Relaxed structures: Fm-3m NaF(100) on F-43m CdSe(100)

4 cells of NaF(100) on 2 of CdSe(100), with [01-1] along [001]; the film is strained by −4.9% and −4.9% in the plane and +1.8% along its normal. The learned potential PET-MAD placed the film on the substrate, for up to three pairs of terminations. DFT then relaxed up to 6 Å on each side of the interface, with the rest of the substrate held and the rest of the film rigid, and the same atoms of each slab alone.

The interface (16 Cd, 32 F, 32 Na and 16 Se atoms), relaxed in r2SCAN+rVV10:
96
Lattice="4.3211 4.3211 0 -4.3211 4.3211 0 0 0 56" pbc="T T F"
Cd 4.313 4.314 7.52
Se -1.885 4.318 7.638
Se 1.869 4.32 7.638
Cd 2.156 2.158 9.195
Cd 2.156 6.48 9.198
Se -0.004 2.148 10.745
Se -0.006 6.495 10.746
Cd 0 0 12.262
Cd 0 4.321 12.262
Se -2.16 4.321 13.79
Se 2.16 4.321 13.79
Cd -2.161 2.161 15.318
Cd 2.161 2.161 15.318
Se 0 2.161 16.845
Se 0 6.482 16.845
Cd 0 0 18.373
Cd 0 4.321 18.373
Se -2.16 4.321 19.901
Se 2.16 4.321 19.901
Cd -2.161 2.161 21.429
Cd 2.161 2.161 21.429
Se 0 2.161 22.956
Se 0 6.482 22.956
Cd 0 0 24.484
Cd 0 4.321 24.484
Se -2.146 4.327 25.997
Se 2.148 4.328 25.998
Cd -2.154 2.168 27.528
Cd 2.164 2.166 27.527
Se 0.005 1.876 29.078
Se 0.005 6.789 29.072
Cd 0.011 4.333 29.453
F 0.033 4.348 31.814
Na 0.034 2.153 32.14
Na 0.034 6.545 32.134
Na -2.16 4.351 32.197
Na 2.229 4.351 32.19
F -2.127 2.19 32.261
F -4.287 4.349 32.328
F -2.127 6.511 32.262
Na -2.125 2.191 34.53
F 0.036 2.209 34.53
F -2.107 4.352 34.537
F 2.179 4.352 34.536
Na -2.124 6.513 34.53
F 0.036 6.494 34.53
Na -4.285 4.351 34.554
Na 0.036 4.352 34.588
F -2.123 2.193 36.871
Na 0.038 2.192 36.871
F -4.283 4.353 36.873
Na -2.123 4.353 36.874
F 0.038 4.353 36.885
Na 2.199 4.353 36.873
F -2.123 6.514 36.871
Na 0.038 6.514 36.871
Na -2.123 2.193 39.207
F 0.038 2.193 39.207
Na -4.283 4.354 39.207
F -2.123 4.354 39.207
Na 0.038 4.354 39.207
F 2.198 4.354 39.207
Na -2.123 6.514 39.207
F 0.038 6.514 39.207
F -2.123 2.193 41.52
Na 0.038 2.193 41.52
F -4.283 4.354 41.52
Na -2.123 4.354 41.52
F 0.038 4.354 41.52
Na 2.198 4.354 41.52
F -2.123 6.514 41.52
Na 0.038 6.514 41.52
Na -2.123 2.193 43.833
F 0.038 2.193 43.833
Na -4.283 4.354 43.833
F -2.123 4.354 43.833
Na 0.038 4.354 43.833
F 2.198 4.354 43.833
Na -2.123 6.514 43.833
F 0.038 6.514 43.833
F -2.115 2.198 46.155
Na 0.044 2.197 46.166
F -4.276 4.358 46.155
Na -2.117 4.357 46.166
F 0.045 4.358 46.155
Na 2.204 4.357 46.166
F -2.115 6.519 46.155
Na 0.044 6.518 46.166
Na -2.123 2.192 48.473
F 0.039 2.192 48.522
Na -4.283 4.352 48.473
F -2.122 4.353 48.522
Na 0.038 4.352 48.473
F 2.199 4.353 48.522
Na -2.123 6.513 48.473
F 0.039 6.513 48.522

The strained slab of Fm-3m NaF(100) alone (32 F and 32 Na atoms), relaxed in r2SCAN+rVV10:
64
Lattice="4.3211 4.3211 0 -4.3211 4.3211 0 0 0 30.24" pbc="T T F"
F -2.112 2.198 6.969
Na 0.048 2.198 6.983
F -4.273 4.359 6.971
Na -2.112 4.358 6.987
F 0.048 4.358 6.971
Na 2.209 4.358 6.988
F -2.112 6.519 6.969
Na 0.048 6.519 6.987
Na -2.113 2.198 9.306
F 0.048 2.199 9.314
Na -4.274 4.36 9.31
F -2.113 4.359 9.314
Na 0.048 4.358 9.314
F 2.208 4.359 9.314
Na -2.113 6.519 9.305
F 0.048 6.519 9.314
F -2.114 2.199 11.643
Na 0.046 2.198 11.647
F -4.274 4.359 11.645
Na -2.114 4.36 11.644
F 0.046 4.359 11.646
Na 2.207 4.36 11.642
F -2.114 6.52 11.644
Na 0.046 6.52 11.645
Na -2.114 2.2 13.975
F 0.047 2.2 13.975
Na -4.274 4.36 13.975
F -2.114 4.36 13.975
Na 0.047 4.36 13.975
F 2.207 4.36 13.975
Na -2.114 6.521 13.975
F 0.047 6.521 13.975
F -2.114 2.2 16.288
Na 0.047 2.2 16.288
F -4.274 4.36 16.288
Na -2.114 4.36 16.288
F 0.047 4.36 16.288
Na 2.207 4.36 16.288
F -2.114 6.521 16.288
Na 0.047 6.521 16.288
Na -2.114 2.2 18.601
F 0.047 2.2 18.601
Na -4.274 4.36 18.601
F -2.114 4.36 18.601
Na 0.047 4.36 18.601
F 2.207 4.36 18.601
Na -2.114 6.521 18.601
F 0.047 6.521 18.601
F -2.106 2.204 20.924
Na 0.052 2.204 20.934
F -4.267 4.365 20.924
Na -2.108 4.364 20.934
F 0.054 4.365 20.924
Na 2.213 4.364 20.934
F -2.106 6.525 20.924
Na 0.052 6.525 20.934
Na -2.114 2.198 23.241
Na -4.274 4.359 23.241
Na 0.047 4.359 23.241
Na -2.114 6.519 23.241
F 0.047 2.199 23.29
F -2.113 4.359 23.29
F 2.208 4.359 23.29
F 0.048 6.52 23.29

The interface (16 Cd, 32 F, 32 Na and 16 Se atoms), relaxed in r2SCAN+rVV10:
96
Lattice="4.3211 4.3211 0 -4.3211 4.3211 0 0 0 57.6" pbc="T T F"
Se 2.143 4.314 6.844
Cd 2.156 2.676 8.728
Cd 2.163 5.965 8.718
Se -0.008 2.163 10.181
Se -0.001 6.483 10.174
Cd -4.298 4.322 11.721
Cd -0.021 4.327 11.724
Se -2.16 4.321 13.242
Se 2.16 4.321 13.242
Cd -2.161 2.161 14.77
Cd 2.161 2.161 14.77
Se 0 2.161 16.298
Se 0 6.482 16.298
Cd 0 0 17.826
Cd 0 4.321 17.826
Se -2.16 4.321 19.353
Se 2.16 4.321 19.353
Cd -2.161 2.161 20.881
Cd 2.161 2.161 20.881
Se 0 2.161 22.409
Se 0 6.482 22.409
Cd 0 0 23.936
Cd 0 4.321 23.936
Se -2.16 4.321 25.464
Se 2.16 4.321 25.464
Cd 2.153 2.171 26.956
Cd 2.158 6.455 26.998
Se 0.018 2.271 28.507
Se -0.028 6.58 28.501
Cd -3.813 4.495 29.941
Cd -0.55 4.502 29.957
Se -2.189 3.812 31.708
F -0.334 0.948 34.413
F 1.829 3.114 34.431
Na -2.487 5.27 34.429
Na -0.334 3.11 34.475
F -0.32 5.272 34.451
Na 1.832 5.272 34.478
Na -0.33 7.43 34.481
F -2.496 3.099 34.588
Na -0.332 0.947 36.778
Na -2.496 3.109 36.831
F -0.33 3.106 36.805
Na 1.825 3.106 36.791
F -2.495 5.273 36.795
Na -0.335 5.268 36.782
F 1.828 5.262 36.807
F -0.34 7.43 36.807
F -0.336 0.946 39.129
F -2.498 3.107 39.143
Na -0.336 3.106 39.127
F 1.823 3.106 39.136
Na -2.497 5.269 39.126
F -0.337 5.267 39.129
Na 1.824 5.265 39.128
Na -0.339 7.428 39.128
Na -0.338 0.945 41.461
Na -2.499 3.106 41.461
F -0.338 3.106 41.461
Na 1.822 3.106 41.461
F -2.499 5.266 41.461
Na -0.338 5.266 41.461
F 1.822 5.266 41.461
F -0.338 7.427 41.461
F -0.338 0.945 43.774
F -2.499 3.106 43.774
Na -0.338 3.106 43.774
F 1.822 3.106 43.774
Na -2.499 5.266 43.774
F -0.338 5.266 43.774
Na 1.822 5.266 43.774
Na -0.338 7.427 43.774
Na -0.338 0.945 46.087
Na -2.499 3.106 46.087
F -0.338 3.106 46.087
Na 1.822 3.106 46.087
F -2.499 5.266 46.087
Na -0.338 5.266 46.087
F 1.822 5.266 46.087
F -0.338 7.427 46.087
F -0.331 0.95 48.409
F -2.491 3.111 48.409
Na -0.332 3.11 48.42
F 1.83 3.11 48.409
Na -2.493 5.27 48.42
F -0.331 5.271 48.409
Na 1.828 5.27 48.42
Na -0.332 7.431 48.42
Na -0.338 0.944 50.727
Na -2.498 3.104 50.727
Na 1.823 3.104 50.727
Na -0.338 5.265 50.727
F -0.337 3.105 50.776
F -2.498 5.266 50.776
F 1.823 5.266 50.776
F -0.337 7.426 50.776
